Relaxed point defects in Al2SnTe (I-42d)

Each is one defect in a periodic cell, named by the atoms that it adds and removes. Nearby atoms may have rearranged, and its site needn't be the most stable one. Unless it was free, the lattice is the bulk crystal's, which may come from another functional.

One Te vacancy (Al24Sn12Te11, charge +2), relaxed in r2SCAN:
47
Lattice="3.1156 -9.3468 -6.2525 3.1156 9.3468 -6.2525 9.3468 -3.1156 6.2525" pbc="T T T"
Sn 6.136 -3.13 -9.445
Al 8.01 -1.915 -8.127
Al 4.413 1.919 -8.118
Al 4.696 -4.617 -7.808
Te 6.246 -6.24 -6.255
Sn 9.298 -3.093 -6.199
Sn 3.102 3.125 -6.208
Al 14.108 -4.641 -4.76
Al 4.585 -7.832 -4.745
Al 7.863 -4.696 -4.668
Al 10.797 -1.51 -4.74
Al 4.596 4.709 -4.721
Al 4.298 -1.822 -4.398
Al 8.159 1.823 -4.357
Te 6.274 -9.344 -3.183
Sn 3.198 -6.237 -3.175
Te 12.402 -3.117 -3.2
Sn 9.349 -6.227 -3.121
Te 6.22 -3.166 -3.055
Sn 9.366 -0.075 -3.065
Sn 3.119 0.081 -3.092
Te 6.207 3.181 -3.078
Sn 9.343 6.217 -3.133
Al 10.912 -11.011 -1.606
Al 7.82 -7.712 -1.557
Al 10.875 -4.75 -1.556
Al 1.561 -1.472 -1.583
Al 4.642 -4.798 -1.501
Al 7.774 -1.476 -1.511
Al 4.714 1.463 -1.522
Al 10.9 1.483 -1.544
Al 7.781 4.831 -1.522
Sn 12.454 -6.251 -0.06
Te 9.363 -9.371 -0.022
Sn 6.254 -6.248 -0.021
Te 3.127 -3.097 -0.011
Te 9.344 -3.124 0.018
Sn 6.269 0.023 0.016
Te 9.33 3.133 -0.015
Al 11.003 -7.807 1.546
Al 4.825 -1.558 1.54
Al 7.689 -4.689 1.579
Al 10.971 -1.566 1.563
Al 7.705 1.583 1.576
Te 9.359 -6.254 3.115
Te 9.351 0.009 3.117
Sn 9.351 -3.113 6.196

One Te vacancy (Al24Sn12Te11, charge -2), relaxed in r2SCAN:
47
Lattice="3.1156 -9.3468 -6.2525 3.1156 9.3468 -6.2525 9.3468 -3.1156 6.2525" pbc="T T T"
Sn 6.269 -3.084 -9.422
Sn 6.215 3.1 -9.384
Al 4.711 -4.461 -7.791
Al 7.166 -1.071 -7.781
Al 5.211 1.112 -7.816
Sn 9.041 -2.785 -6.376
Sn 3.347 2.825 -6.359
Te 6.288 -6.134 -6.227
Te 6.228 6.173 -6.248
Sn 3.43 -2.774 -6.144
Sn 9.055 2.742 -6.13
Al 14.091 -4.716 -4.756
Al 10.817 -1.517 -4.77
Al 7.351 0.886 -4.764
Al 4.605 -7.716 -4.733
Al 5.165 -0.96 -4.749
Al 4.548 4.567 -4.688
Al 7.942 -4.504 -4.628
Te 6.185 -9.314 -3.175
Te 12.468 -3.119 -3.223
Sn 9.362 -6.166 -3.076
Sn 9.322 -0.057 -3.145
Sn 3.182 -0.039 -3.134
Te 6.209 3.051 -3.125
Te 12.452 3.087 -3.133
Sn 9.284 6.23 -3.114
Te 6.223 -3.102 -3.028
Al 10.93 -11.009 -1.599
Al 7.724 -7.668 -1.567
Al 1.594 -1.482 -1.572
Al 10.987 1.298 -1.593
Al 7.579 4.894 -1.572
Al 4.694 -4.877 -1.522
Al 10.994 -4.739 -1.522
Al 7.842 -1.529 -1.495
Al 4.636 1.493 -1.526
Te 9.294 3.114 -0.072
Te 9.45 -9.259 -0.044
Sn 0.034 0.007 -0.019
Sn 6.238 0.005 -0.007
Te 9.273 -3.243 0.104
Al 11.2 -7.62 1.556
Al 7.456 -4.879 1.607
Al 11.044 -1.607 1.572
Al 4.741 -1.541 1.551
Al 7.664 1.587 1.577
Te 9.382 0.043 3.127

One Te vacancy (Al24Sn12Te11, charge -1, atomic moments summing to 0.5 μB), loosely relaxed in r2SCAN:
47
Lattice="3.1156 -9.3468 -6.2525 3.1156 9.3468 -6.2525 9.3468 -3.1156 6.2525" pbc="T T T"
Sn 6.237 -3.059 -9.427
Sn 6.236 3.083 -9.384
Al 4.711 -4.452 -7.782
Al 7.223 -1.109 -7.754
Al 5.14 1.172 -7.785
Sn 9.073 -2.816 -6.363
Sn 3.307 2.851 -6.327
Te 6.297 -6.124 -6.235
Te 6.229 6.161 -6.246
Sn 3.399 -2.788 -6.128
Sn 9.077 2.744 -6.134
Al 14.099 -4.696 -4.79
Al 10.835 -1.512 -4.787
Al 5.158 -0.997 -4.77
Al 7.369 0.916 -4.792
Al 4.634 -7.714 -4.75
Al 4.545 4.582 -4.672
Al 7.946 -4.512 -4.619
Te 6.182 -9.311 -3.161
Te 12.474 -3.113 -3.222
Sn 9.369 -6.171 -3.079
Sn 9.311 -0.092 -3.139
Sn 3.172 -0.012 -3.12
Te 6.213 3.053 -3.135
Te 12.445 3.073 -3.123
Sn 9.291 6.236 -3.118
Te 6.214 -3.113 -3.032
Al 10.944 -11 -1.618
Al 7.734 -7.667 -1.572
Al 1.606 -1.524 -1.586
Al 10.953 1.307 -1.591
Al 7.604 4.884 -1.581
Al 4.691 -4.882 -1.511
Al 10.984 -4.735 -1.524
Al 7.817 -1.544 -1.488
Al 4.658 1.509 -1.523
Te 9.457 -9.263 -0.051
Te 9.292 3.119 -0.072
Sn 0.061 0.027 -0.045
Sn 6.232 0.004 0.002
Te 9.265 -3.245 0.103
Al 11.174 -7.647 1.565
Al 7.457 -4.875 1.613
Al 11.011 -1.61 1.567
Al 4.732 -1.546 1.554
Al 7.668 1.589 1.573
Te 9.396 0.058 3.125

One Te vacancy (Al24Sn12Te11, charge -3, atomic moments summing to 0.4 μB), loosely relaxed in r2SCAN:
47
Lattice="3.1156 -9.3468 -6.2525 3.1156 9.3468 -6.2525 9.3468 -3.1156 6.2525" pbc="T T T"
Te 9.293 -0.019 -9.39
Sn 6.22 -3.028 -9.312
Sn 6.242 3.083 -9.334
Al 4.652 -4.529 -7.804
Al 5.407 1.223 -7.508
Al 6.83 -1.179 -7.326
Te 6.271 -6.19 -6.261
Sn 9.024 -2.811 -6.336
Sn 3.346 2.929 -6.335
Sn 9.145 2.829 -6.152
Te 6.252 6.201 -6.24
Sn 3.32 -2.907 -6.144
Al 7.284 1.02 -4.958
Al 5.225 -1.13 -4.923
Al 4.629 -7.757 -4.682
Al 14.08 -4.67 -4.7
Al 7.952 -4.592 -4.652
Al 10.778 -1.55 -4.723
Al 4.515 4.674 -4.631
Te 12.473 -3.069 -3.163
Sn 3.264 -0.096 -3.25
Sn 9.254 0.047 -3.245
Sn 9.38 -6.231 -3.093
Te 6.251 -3.123 -3.079
Te 6.21 3.115 -3.147
Te 12.465 3.109 -3.128
Sn 9.3 6.241 -3.135
Al 10.93 -11.03 -1.583
Al 7.724 -7.707 -1.594
Al 11.004 -4.766 -1.569
Al 1.646 -1.454 -1.598
Al 7.847 -1.492 -1.577
Al 10.953 1.324 -1.626
Al 4.655 1.482 -1.599
Al 7.574 4.934 -1.578
Al 4.74 -4.841 -1.538
Sn 6.248 0.005 -0.054
Te 9.305 3.151 -0.063
Te 9.412 -9.312 -0.027
Te 9.314 -3.199 0.03
Sn 0.057 -0.003 -0.011
Al 11.085 -1.619 1.525
Al 7.688 1.565 1.536
Al 11.138 -7.713 1.581
Al 7.527 -4.815 1.567
Al 4.754 -1.489 1.559
Te 9.379 -0.024 3.088

One Sn vacancy (Al24Sn11Te12, charge -4), loosely relaxed in r2SCAN:
47
Lattice="3.1156 -9.3468 -6.2525 3.1156 9.3468 -6.2525 9.3468 -3.1156 6.2525" pbc="T T T"
Sn 6.241 -2.923 -9.581
Al 4.66 -4.42 -8
Al 7.84 -1.68 -7.858
Al 4.625 1.659 -7.886
Te 6.115 -6.16 -6.366
Sn 3.155 3.162 -6.271
Sn 9.342 -3.157 -6.237
Te 12.49 -0.16 -6.247
Te 6.168 -0.041 -6.24
Al 3.894 -8.19 -5.317
Al 14.896 -4.244 -5.307
Al 7.828 -4.741 -4.738
Al 7.872 1.528 -4.705
Al 4.645 4.755 -4.726
Al 4.413 -1.561 -4.618
Al 10.794 -1.592 -4.638
Sn 3.138 -6.397 -3.315
Te 6.243 -9.347 -3.129
Sn 9.328 -6.251 -3.12
Te 6.188 -3.125 -3.134
Te 12.432 -3.142 -3.122
Sn 9.314 -0.022 -3.11
Te 6.24 3.114 -3.126
Sn 2.961 -0.003 -2.975
Al 4.622 -4.881 -1.629
Al 10.847 -4.696 -1.564
Al 10.906 1.485 -1.605
Al 7.834 -7.828 -1.539
Al 7.726 -1.423 -1.519
Al 4.604 1.513 -1.543
Al 7.853 4.752 -1.539
Al 11.385 -11.733 -0.987
Al 1.213 -0.757 -0.964
Sn 6.247 -6.281 -0.041
Sn 12.388 -6.244 -0.031
Te 3.235 -3.078 0.03
Te 9.471 3.184 -0.009
Te 9.304 -3.072 0.052
Sn 6.195 0.075 0.055
Al 10.916 -7.86 1.55
Al 7.792 1.636 1.53
Al 7.656 -4.754 1.624
Al 11.03 -1.451 1.625
Al 4.898 -1.571 1.736
Te 9.367 -6.242 3.108
Te 9.324 0.049 3.114
Sn 6.436 -3.109 3.314

One Sn vacancy (Al24Sn11Te12, charge +2), relaxed in r2SCAN:
47
Lattice="3.1156 -9.3468 -6.2525 3.1156 9.3468 -6.2525 9.3468 -3.1156 6.2525" pbc="T T T"
Sn 6.352 -3.158 -9.453
Sn 6.08 3.123 -9.302
Al 4.655 -4.421 -7.839
Al 7.737 -1.668 -7.762
Al 4.606 1.5 -7.802
Te 6.257 -6.126 -6.304
Sn 9.37 -3.118 -6.279
Te 6.147 -0.064 -6.16
Te 12.443 0.041 -6.188
Sn 3.123 3.051 -6.247
Sn 9.312 3.118 -6.237
Te 6.175 6.233 -6.229
Al 7.878 -4.583 -4.652
Al 10.892 -1.707 -4.65
Al 7.941 1.439 -4.712
Al 4.67 4.535 -4.677
Al 4.368 -1.533 -4.474
Al 4.949 -7.334 -4.321
Te 12.712 -3.248 -3.353
Sn 9.364 -6.174 -3.16
Sn 9.381 -0.144 -3.168
Sn 9.306 6.115 -3.195
Te 6.254 -9.35 -3.114
Te 6.167 -3.095 -3.086
Te 6.271 2.97 -3.129
Te 12.424 3.081 -3.081
Sn 2.789 -0.029 -2.826
Al 10.446 -10.558 -1.997
Al 10.989 -4.721 -1.67
Al 7.816 -7.62 -1.568
Al 10.897 1.328 -1.615
Al 7.748 4.701 -1.57
Al 4.641 -4.762 -1.548
Al 7.8 -1.485 -1.543
Al 4.635 1.391 -1.543
Al 1.103 -1.463 -1.152
Te 9.449 3.105 -0.123
Sn 12.452 -6.134 0.004
Te 9.389 -3.123 -0.025
Sn 6.275 0.027 -0.007
Al 11.613 4.455 0.973
Al 7.768 -4.704 1.511
Al 4.797 -1.552 1.505
Al 7.711 1.677 1.488
Al 11.036 -7.699 1.564
Al 10.993 -1.583 1.611
Te 9.346 0.123 3.097

One Sn vacancy (Al24Sn11Te12, charge -2), relaxed in r2SCAN:
47
Lattice="3.1156 -9.3468 -6.2525 3.1156 9.3468 -6.2525 9.3468 -3.1156 6.2525" pbc="T T T"
Sn 6.321 -3.122 -9.486
Al 4.695 -4.449 -7.854
Al 4.695 1.6 -7.858
Al 7.795 -1.667 -7.817
Te 6.268 -6.107 -6.272
Sn 9.394 -3.128 -6.286
Sn 9.36 3.009 -6.296
Sn 3.143 3.069 -6.275
Te 6.254 6.174 -6.267
Te 6.109 -0.092 -6.154
Al 14.647 -4.684 -5.171
Al 4.604 -7.869 -4.863
Al 7.872 -4.584 -4.675
Al 10.917 -1.644 -4.714
Al 7.919 1.426 -4.728
Al 4.698 4.604 -4.728
Al 4.21 -1.556 -4.369
Te 12.66 -3.213 -3.297
Te 6.28 -9.378 -3.172
Sn 3.153 -6.321 -3.212
Sn 9.349 -6.178 -3.155
Sn 9.395 -0.127 -3.163
Te 12.496 3.04 -3.159
Te 6.152 -3.1 -3.072
Te 6.273 3.003 -3.141
Sn 2.617 -0.007 -2.679
Al 10.958 1.391 -1.667
Al 7.846 -7.75 -1.608
Al 10.962 -4.733 -1.624
Al 4.583 1.442 -1.566
Al 7.833 4.742 -1.615
Al 4.632 -4.857 -1.539
Al 7.792 -1.469 -1.541
Al 0.573 0.032 -0.525
Te 9.435 -9.461 -0.091
Te 9.449 3.113 -0.1
Sn 12.422 -6.213 0.03
Te 9.357 -3.135 0.003
Sn 6.213 0.022 -0.014
Al 10.954 -7.852 1.547
Al 4.811 -1.664 1.518
Al 7.692 1.657 1.474
Al 7.714 -4.827 1.56
Al 11.023 -1.532 1.63
Sn 6.314 -3.165 3.086
Te 9.331 0.142 3.056
Al 8.016 -1.764 4.599

One Sn vacancy (Al24Sn11Te12, charge -3, atomic moments summing to 0.4 μB), loosely relaxed in r2SCAN:
47
Lattice="3.1156 -9.3468 -6.2525 3.1156 9.3468 -6.2525 9.3468 -3.1156 6.2525" pbc="T T T"
Sn 6.295 -2.881 -9.571
Al 4.647 -4.374 -8.017
Al 4.618 1.65 -7.88
Al 7.861 -1.645 -7.831
Te 6.124 -6.117 -6.391
Sn 3.157 3.165 -6.276
Sn 9.348 -3.157 -6.232
Te 12.481 -0.148 -6.246
Te 6.148 -0.035 -6.22
Al 14.866 -4.316 -5.401
Al 3.969 -8.158 -5.291
Al 4.654 4.773 -4.763
Al 7.826 -4.73 -4.729
Al 7.861 1.539 -4.708
Al 4.387 -1.571 -4.597
Al 10.79 -1.584 -4.636
Sn 3.135 -6.409 -3.311
Te 6.253 -9.355 -3.139
Sn 9.326 -6.247 -3.116
Te 6.178 -3.129 -3.133
Te 12.415 -3.134 -3.109
Sn 9.292 -0.023 -3.121
Te 6.227 3.141 -3.144
Sn 2.937 0.018 -2.958
Al 4.632 -4.894 -1.641
Al 10.839 -4.69 -1.559
Al 10.906 1.464 -1.625
Al 7.824 -7.815 -1.546
Al 7.73 -1.434 -1.523
Al 4.613 1.526 -1.538
Al 7.856 4.754 -1.538
Al 11.279 -11.728 -0.915
Al 1.251 -0.832 -0.935
Sn 6.236 -6.28 -0.048
Sn 12.376 -6.242 -0.028
Te 3.267 -3.073 0.039
Sn 6.203 0.067 0.049
Te 9.45 3.15 -0.029
Te 9.304 -3.071 0.062
Al 10.92 -7.876 1.543
Al 7.779 1.621 1.548
Al 7.678 -4.781 1.612
Al 11.026 -1.439 1.621
Al 4.926 -1.566 1.743
Te 9.374 -6.277 3.09
Te 9.339 0.055 3.137
Sn 6.464 -3.134 3.303

One Sn vacancy (Al24Sn11Te12, charge +1, atomic moments summing to 0.5 μB), relaxed in r2SCAN:
47
Lattice="3.1156 -9.3468 -6.2525 3.1156 9.3468 -6.2525 9.3468 -3.1156 6.2525" pbc="T T T"
Sn 6.354 -2.995 -9.474
Te 9.33 -0.045 -9.38
Sn 6.12 3.039 -9.338
Al 4.688 -4.413 -7.879
Al 4.563 1.578 -7.761
Al 7.831 -1.675 -7.727
Te 6.017 -6.273 -6.259
Sn 9.341 3.082 -6.255
Sn 9.323 -3.186 -6.166
Te 6.172 -0.025 -6.166
Te 12.383 -0.024 -6.195
Sn 3.127 3.162 -6.18
Al 3.008 7.993 -5.387
Al 7.757 -4.754 -4.71
Al 7.888 1.515 -4.671
Al 4.147 -8.223 -4.63
Al 4.436 -1.549 -4.572
Al 4.702 4.643 -4.647
Al 10.788 -1.708 -4.527
Te 12.453 3.027 -3.157
Sn 9.338 6.105 -3.165
Sn 9.341 -6.201 -3.149
Te 12.539 -3.183 -3.122
Te 6.187 -3.117 -3.117
Sn 9.347 -0.027 -3.097
Te 6.26 3.062 -3.061
Sn 2.921 -0.032 -2.924
Al 10.46 -10.551 -1.998
Al 7.785 -7.693 -1.616
Al 4.692 -4.844 -1.625
Al 10.886 -4.7 -1.604
Al 7.748 -1.449 -1.55
Al 4.57 1.484 -1.492
Al 10.868 1.452 -1.529
Al 7.804 4.741 -1.472
Al 1.348 -1.593 -1.369
Sn 12.423 -6.168 -0.02
Te 3.206 -3.161 0.001
Te 9.346 -3.073 0.011
Sn 6.269 0.113 0.006
Te 9.614 3.316 -0.005
Al 7.787 1.775 1.447
Al 11.042 -7.806 1.52
Al 7.762 -4.715 1.505
Al 11.015 -1.56 1.612
Al 4.844 -1.512 1.554
Te 9.35 0.139 3.078

One Sn vacancy (Al24Sn11Te12, charge -1, atomic moments summing to 0.4 μB), relaxed in r2SCAN:
47
Lattice="3.1156 -9.3468 -6.2525 3.1156 9.3468 -6.2525 9.3468 -3.1156 6.2525" pbc="T T T"
Sn 6.333 -3.113 -9.488
Al 4.687 -4.456 -7.862
Al 4.707 1.58 -7.854
Al 7.788 -1.66 -7.806
Te 6.26 -6.108 -6.267
Sn 9.386 -3.138 -6.284
Sn 9.362 3.003 -6.291
Sn 3.148 3.075 -6.284
Te 6.1 -0.092 -6.133
Al 14.58 -4.658 -5.155
Al 4.622 -7.88 -4.839
Al 4.706 4.616 -4.762
Al 7.866 -4.584 -4.673
Al 10.905 -1.637 -4.725
Al 7.911 1.433 -4.724
Al 4.216 -1.578 -4.374
Te 12.654 -3.213 -3.3
Te 6.28 -9.383 -3.151
Sn 3.146 -6.316 -3.2
Sn 9.349 -6.178 -3.156
Sn 9.4 -0.115 -3.16
Te 6.162 -3.099 -3.069
Te 6.26 3.014 -3.149
Sn 2.641 0.027 -2.694
Al 10.968 1.411 -1.676
Al 7.853 -7.752 -1.611
Al 10.96 -4.739 -1.628
Al 7.814 4.733 -1.618
Al 4.644 -4.853 -1.547
Al 7.802 -1.468 -1.545
Al 4.598 1.459 -1.538
Al 0.605 0.011 -0.515
Te 9.439 -9.468 -0.085
Te 9.445 3.115 -0.109
Sn 12.417 -6.222 0.024
Te 3.148 -3.144 -0.033
Te 9.361 -3.139 -0.001
Sn 6.232 0.021 -0.01
Al 10.954 -7.848 1.546
Al 7.728 -4.833 1.549
Al 4.812 -1.647 1.515
Al 7.698 1.65 1.49
Al 11.011 -1.536 1.605
Te 9.399 -6.278 3.103
Sn 6.292 -3.19 3.072
Te 9.339 0.103 3.075
Al 7.964 -1.803 4.594

One Al vacancy (Al23Sn12Te12, charge -3), relaxed in r2SCAN:
47
Lattice="3.1156 -9.3468 -6.2525 3.1156 9.3468 -6.2525 9.3468 -3.1156 6.2525" pbc="T T T"
Sn 6.214 -3.055 -9.412
Te 9.299 0.02 -9.402
Al 7.852 -1.644 -7.853
Al 4.753 1.783 -7.926
Al 4.736 -4.561 -7.806
Te 6.187 -6.242 -6.262
Te 6.216 -0.003 -6.269
Te 12.471 -0.012 -6.253
Sn 3.143 3.122 -6.278
Sn 9.341 -3.125 -6.24
Sn 3.359 -8.959 -5.897
Al 7.857 -4.734 -4.757
Al 14.226 -4.541 -4.795
Al 4.537 -1.564 -4.677
Al 10.814 -1.566 -4.693
Al 7.899 1.554 -4.723
Al 4.575 4.739 -4.717
Sn 3.325 -6.563 -3.475
Te 6.227 3.122 -3.154
Sn 9.304 -6.265 -3.12
Te 6.191 -3.171 -3.146
Te 12.451 -3.121 -3.114
Sn 3.077 -0.032 -3.057
Sn 9.327 -0.02 -3.125
Al 4.472 -4.927 -1.695
Al 7.734 -7.794 -1.587
Al 10.892 -4.802 -1.568
Al 7.728 -1.474 -1.571
Al 10.903 1.464 -1.58
Al 7.797 4.78 -1.564
Al 4.618 1.526 -1.53
Al 10.991 -11.137 -1.433
Al 1.41 -1.316 -1.363
Sn 6.185 -6.224 -0.092
Sn 12.436 -6.275 0.016
Te 3.144 -3.072 0.003
Te 9.333 -3.118 0.003
Sn 6.178 -0.005 0.011
Te 9.356 3.122 0.003
Al 7.643 -4.724 1.541
Al 11.04 -1.545 1.588
Al 7.684 1.543 1.565
Al 11.058 -7.88 1.676
Al 4.753 -1.534 1.685
Te 9.332 -6.218 3.113
Te 9.342 -0.003 3.14
Sn 6.288 -3.123 3.153

One Al vacancy (Al23Sn12Te12, charge -2, atomic moments summing to 0.4 μB), loosely relaxed in r2SCAN:
47
Lattice="3.1156 -9.3468 -6.2525 3.1156 9.3468 -6.2525 9.3468 -3.1156 6.2525" pbc="T T T"
Sn 6.25 2.77 -9.692
Sn 6.225 -3.074 -9.405
Te 9.313 -0.018 -9.408
Al 7.851 -1.66 -7.854
Al 4.676 1.644 -7.863
Al 4.74 -4.574 -7.814
Te 6.199 -6.241 -6.277
Sn 9.341 -3.134 -6.252
Te 12.416 -0.016 -6.26
Sn 3.143 3.13 -6.273
Te 6.217 -0.032 -6.249
Sn 3.255 -8.91 -5.849
Al 7.867 -4.742 -4.774
Al 14.183 -4.551 -4.714
Al 4.525 -1.579 -4.67
Al 10.772 -1.567 -4.683
Al 7.879 1.555 -4.709
Al 4.583 4.729 -4.717
Te 6.22 -3.164 -3.169
Sn 9.301 -6.27 -3.138
Te 12.39 -3.146 -3.103
Sn 3.112 0.014 -3.076
Sn 9.325 0.002 -3.119
Te 6.239 3.144 -3.147
Al 4.608 -4.972 -1.759
Al 7.734 -7.796 -1.62
Al 10.854 -4.824 -1.56
Al 7.746 -1.468 -1.562
Al 10.912 1.475 -1.576
Al 7.813 4.787 -1.559
Al 10.965 -11.058 -1.463
Al 4.654 1.541 -1.537
Al 1.531 -1.233 -1.308
Sn 6.221 -6.259 -0.063
Sn 12.45 -6.263 -0.012
Te 3.157 -3.124 -0.036
Te 9.336 -3.119 0.002
Sn 6.206 0.013 -0.001
Te 9.381 3.143 0.005
Al 11.005 -7.843 1.579
Al 7.674 -4.718 1.555
Al 4.782 -1.54 1.642
Al 11.032 -1.542 1.576
Al 7.7 1.557 1.56
Sn 6.298 -3.124 3.15
Te 9.355 0.01 3.126
Te 9.38 -6.181 3.187

One interstitial Te atom (Al24Sn12Te13, charge -2), relaxed in r2SCAN:
49
Lattice="3.1156 -9.3468 -6.2525 3.1156 9.3468 -6.2525 9.3468 -3.1156 6.2525" pbc="T T T"
Sn 6.259 3.076 -9.367
Sn 6.248 -3.184 -9.246
Al 7.842 -1.646 -7.803
Al 4.674 1.68 -7.775
Al 4.837 -4.495 -7.401
Sn 9.428 -3.105 -6.259
Te 6.26 0.012 -6.229
Sn 3.138 9.23 -6.161
Te 6.372 -6.153 -6.003
Sn 3.213 -3.026 -6.044
Al 4.605 -7.828 -4.669
Al 10.837 -1.536 -4.666
Al 7.924 1.578 -4.703
Al 4.551 4.692 -4.7
Al 14.16 -4.765 -4.591
Al 8.099 -4.655 -4.537
Al 4.658 -1.465 -4.544
Sn 2.901 0.031 -3.303
Sn 9.532 -6.436 -3.218
Te 6.236 3.191 -3.184
Te 6.294 -9.36 -3.128
Te 6.298 -3.107 -3.094
Te 12.51 -3.144 -3.114
Sn 9.335 0.004 -3.126
Te 12.45 3.11 -3.126
Al 4.172 1.823 -1.89
Al 11.123 -5.051 -1.667
Al 7.887 4.935 -1.715
Al 7.865 -7.707 -1.588
Al 4.705 -4.789 -1.577
Al 1.573 -1.471 -1.561
Al 10.892 1.454 -1.555
Al 11.08 -10.983 -1.476
Al 7.728 -1.315 -1.499
Sn 5.671 0.188 -0.638
Te 9.43 -3.51 -0.4
Te 9.348 3.23 -0.128
Te 9.408 -9.349 0.045
Sn 6.278 -6.247 -0.029
Te 3.136 -3.129 -0.014
Sn 12.434 -0.006 0.035
Al 7.295 1.68 0.882
Te 8.396 -0.667 0.979
Al 7.797 -4.655 1.438
Al 10.764 -1.635 1.352
Al 4.904 -1.406 1.361
Al 11.048 -7.774 1.619
Sn 6.407 -2.948 2.979
Te 9.789 -0.036 3.796

One interstitial Te atom (Al24Sn12Te13, charge -1, atomic moments summing to 0.5 μB), relaxed in r2SCAN:
49
Lattice="3.1156 -9.3468 -6.2525 3.1156 9.3468 -6.2525 9.3468 -3.1156 6.2525" pbc="T T T"
Sn 6.246 3.072 -9.366
Sn 6.251 -3.185 -9.272
Al 7.822 -1.65 -7.805
Al 4.658 1.675 -7.773
Al 4.87 -4.535 -7.457
Sn 9.41 -3.101 -6.267
Te 6.25 0.01 -6.24
Sn 3.123 9.215 -6.158
Sn 3.224 -3.072 -6.088
Te 6.385 -6.198 -6.019
Al 4.58 -7.841 -4.669
Al 10.842 -1.538 -4.689
Al 7.927 1.562 -4.721
Al 4.551 4.699 -4.719
Al 14.137 -4.768 -4.589
Al 8.067 -4.641 -4.559
Al 4.66 -1.498 -4.571
Sn 9.48 -6.381 -3.187
Sn 2.99 0.035 -3.235
Te 6.277 3.221 -3.212
Te 6.271 -9.364 -3.13
Te 6.291 -3.132 -3.113
Te 12.498 -3.139 -3.118
Sn 9.356 0.009 -3.146
Al 4.338 1.841 -1.866
Al 7.883 4.971 -1.717
Al 7.849 -7.725 -1.588
Al 11.106 -5.004 -1.648
Al 4.706 -4.807 -1.584
Al 1.573 -1.461 -1.556
Al 10.886 1.471 -1.559
Al 11.036 -11.028 -1.464
Al 7.855 -1.432 -1.534
Sn 5.732 0.008 -0.637
Te 9.475 -3.427 -0.26
Te 9.333 3.264 -0.155
Te 9.412 -9.352 0.03
Sn 6.282 -6.25 -0.033
Te 3.121 -3.147 -0.033
Sn 12.416 0.001 0.036
Al 7.223 1.822 0.862
Te 8.335 -0.492 0.962
Al 4.826 -1.457 1.402
Al 7.772 -4.666 1.467
Al 10.796 -1.54 1.498
Al 11.047 -7.781 1.611
Sn 6.388 -2.947 2.972
Te 9.348 -6.228 3.123
Te 9.769 -0.102 3.782

One interstitial Sn atom (Al24Sn13Te12, charge +2), relaxed in r2SCAN:
49
Lattice="3.1156 -9.3468 -6.2525 3.1156 9.3468 -6.2525 9.3468 -3.1156 6.2525" pbc="T T T"
Sn 6.234 3.084 -9.373
Sn 6.242 -3.075 -9.331
Al 4.731 -4.542 -7.76
Al 7.806 -1.621 -7.794
Al 4.687 1.618 -7.837
Sn 3.12 -3.117 -6.254
Sn 3.204 3.174 -6.271
Sn 3.155 -9.344 -6.229
Te 6.249 -6.238 -6.238
Sn 9.335 -3.079 -6.225
Te 6.241 0.023 -6.235
Te 12.479 -0.01 -6.228
Sn 9.371 3.094 -6.237
Al 4.601 -7.8 -4.663
Al 7.894 -4.679 -4.706
Al 4.575 -1.552 -4.722
Al 10.846 -1.582 -4.671
Al 7.84 1.624 -4.662
Al 14.165 -4.642 -4.648
Al 4.58 4.756 -4.641
Te 6.139 -3.206 -3.193
Sn 9.344 0.021 -3.168
Te 6.258 -9.353 -3.117
Sn 9.266 -6.19 -3.062
Te 12.459 -3.128 -3.11
Sn 3.233 -0.03 -3.065
Te 6.236 3.183 -3.101
Al 7.632 -1.577 -1.706
Al 11.071 1.614 -1.712
Al 10.928 -4.805 -1.574
Al 4.711 1.542 -1.568
Al 10.931 -11.016 -1.51
Al 7.785 -7.736 -1.524
Al 4.64 -4.835 -1.514
Al 1.619 -1.431 -1.512
Al 7.79 4.856 -1.547
Sn 9.362 0.009 -0.092
Te 9.36 -3.163 -0.012
Te 3.146 -3.118 0.029
Sn 6.179 -0.017 0.007
Te 9.372 3.194 -0.005
Al 11.062 -7.82 1.546
Al 7.677 -4.668 1.565
Al 4.785 -1.595 1.627
Al 11.14 -1.568 1.675
Al 7.612 1.603 1.676
Te 9.471 -6.143 3.036
Sn 6.29 -3.109 3.157
Te 9.389 0.021 3.244

One interstitial Sn atom (Al24Sn13Te12, charge +4), relaxed in r2SCAN:
49
Lattice="3.1156 -9.3468 -6.2525 3.1156 9.3468 -6.2525 9.3468 -3.1156 6.2525" pbc="T T T"
Sn 5.861 -3.044 -9.066
Al 4.686 1.771 -7.791
Al 7.768 -1.536 -7.705
Al 4.535 -4.872 -7.613
Sn 9.342 -3.091 -6.271
Sn 3.208 -2.984 -6.313
Te 6.276 -6.318 -6.209
Te 6.247 0.146 -6.22
Al 4.598 -7.829 -4.669
Al 7.925 -4.643 -4.681
Al 13.846 -4.61 -4.66
Al 4.676 -1.502 -4.693
Al 10.727 -1.446 -4.729
Al 7.891 1.68 -4.652
Al 4.617 4.64 -4.745
Sn 4.364 7.688 -4.668
Sn 3.144 -6.237 -3.165
Sn 9.396 -6.193 -3.152
Te 6.302 -3.076 -3.172
Te 12.396 -2.941 -3.125
Sn 3.15 0.002 -3.139
Sn 9.317 0.076 -3.12
Te 6.198 3.175 -3.079
Sn 9.395 6.097 -3.143
Te 6.354 -9.301 -3.044
Al 10.734 -10.843 -1.727
Al 4.885 -4.873 -1.731
Al 10.934 -4.709 -1.623
Al 1.626 -1.564 -1.639
Al 7.83 -1.45 -1.571
Al 4.707 1.421 -1.568
Al 10.889 1.508 -1.591
Al 7.936 -7.586 -1.482
Al 7.779 4.787 -1.538
Sn 12.301 6.216 -0.161
Te 3.284 -3.233 -0.094
Te 9.406 -9.311 0.016
Sn 6.299 -6.209 0.023
Te 9.394 -3.104 -0.041
Sn 6.278 -0.007 -0.026
Sn 12.38 0.039 0.018
Te 9.308 3.109 -0.018
Al 11.123 -7.748 1.51
Al 7.823 -4.679 1.532
Al 7.662 1.578 1.543
Al 4.905 -1.567 1.571
Al 11.002 -1.607 1.562
Te 9.402 -6.281 3.083
Te 9.333 -0.018 3.073
